Relaxed crystal structures

Ca2MnAlSi2 (P-3m1), relaxed in r2SCAN:
{"group": "P-3m1", "cell": {"a": 4.257, "c": 16.972}, "sites": [["Ca", "1a", 0, 0, 0], ["Ca", "1b", 0, 0, 0.5], ["Ca", "2c", 0, 0, 0.2374], ["Mn", "2d", "1/3", "2/3", 0.1154], ["Si", "2d", "2/3", "1/3", 0.1187], ["Al", "2d", "2/3", "1/3", 0.3717], ["Si", "2d", "1/3", "2/3", 0.369]]}

Mn2IrPtAlSi (P21/m), relaxed in r2SCAN:
{"group": "P2_1/m", "cell": {"a": 6.003, "b": 3.983, "c": 7.386, "beta": 88.98}, "sites": [["Mn", "2e", 0.0271, 0.25, 0.1982], ["Mn", "2e", 0.5321, 0.25, 0.316], ["Ir", "2e", 0.1677, 0.25, 0.5527], ["Pt", "2e", 0.6788, 0.25, 0.9329], ["Si", "2e", 0.7731, 0.25, 0.6175], ["Al", "2e", 0.2667, 0.25, 0.8746]]}

MnAl9Si2 (P-3m1), relaxed in r2SCAN:
{"group": "P-3m1", "cell": {"a": 2.809, "c": 26.605}, "sites": [["Mn", "1a", 0, 0, 0], ["Si", "2d", "1/3", "2/3", 0.0711], ["Al", "2d", "2/3", "1/3", 0.1526], ["Al", "2c", 0, 0, 0.2387], ["Al", "2d", "1/3", "2/3", 0.3264], ["Al", "2d", "2/3", "1/3", 0.4131], ["Al", "1b", 0, 0, 0.5]]}

MnCu7Al2Si2 (P2/c), relaxed in r2SCAN:
{"group": "P2/c", "cell": {"a": 24.254, "b": 2.676, "c": 4.685, "beta": 90.07}, "sites": [["Mn", "2e", 0, 0.2085, 0.25], ["Cu", "2f", 0.5, 0.2497, 0.25], ["Cu", "4g", 0.0867, 0.2669, 0.5799], ["Cu", "4g", 0.1698, 0.2438, 0.9108], ["Cu", "4g", 0.3297, 0.2499, 0.5809], ["Al", "4g", 0.4151, 0.25, 0.9158], ["Si", "4g", 0.2488, 0.2562, 0.2448]]}

La2MnAlSi2 (P-3m1), relaxed in r2SCAN:
{"group": "P-3m1", "cell": {"a": 4.271, "c": 17.689}, "sites": [["La", "1a", 0, 0, 0], ["La", "1b", 0, 0, 0.5], ["La", "2c", 0, 0, 0.2461], ["Mn", "2d", "1/3", "2/3", 0.1218], ["Si", "2d", "2/3", "1/3", 0.124], ["Al", "2d", "2/3", "1/3", 0.3735], ["Si", "2d", "1/3", "2/3", 0.3727]]}

YMnAlSi2 (P-3m1), relaxed in r2SCAN:
{"group": "P-3m1", "cell": {"a": 4.106, "c": 13.669}, "sites": [["Y", "1a", 0, 0, 0], ["Y", "1b", 0, 0, 0.5], ["Si", "2d", "1/3", "2/3", 0.1266], ["Mn", "2d", "2/3", "1/3", 0.1832], ["Al", "2d", "1/3", "2/3", 0.3091], ["Si", "2d", "2/3", "1/3", 0.3704]]}

Mn2Pt2AlSi (P21/m), relaxed in r2SCAN:
{"group": "P2_1/m", "cell": {"a": 5.731, "b": 4.222, "c": 7.361, "beta": 91.54}, "sites": [["Mn", "2e", -0.009, 0.25, 0.2298], ["Mn", "2e", 0.498, 0.25, 0.2775], ["Pt", "2e", 0.2286, 0.25, 0.5807], ["Pt", "2e", 0.7458, 0.25, 0.9036], ["Si", "2e", 0.7897, 0.25, 0.5821], ["Al", "2e", 0.2926, 0.25, 0.9206]]}
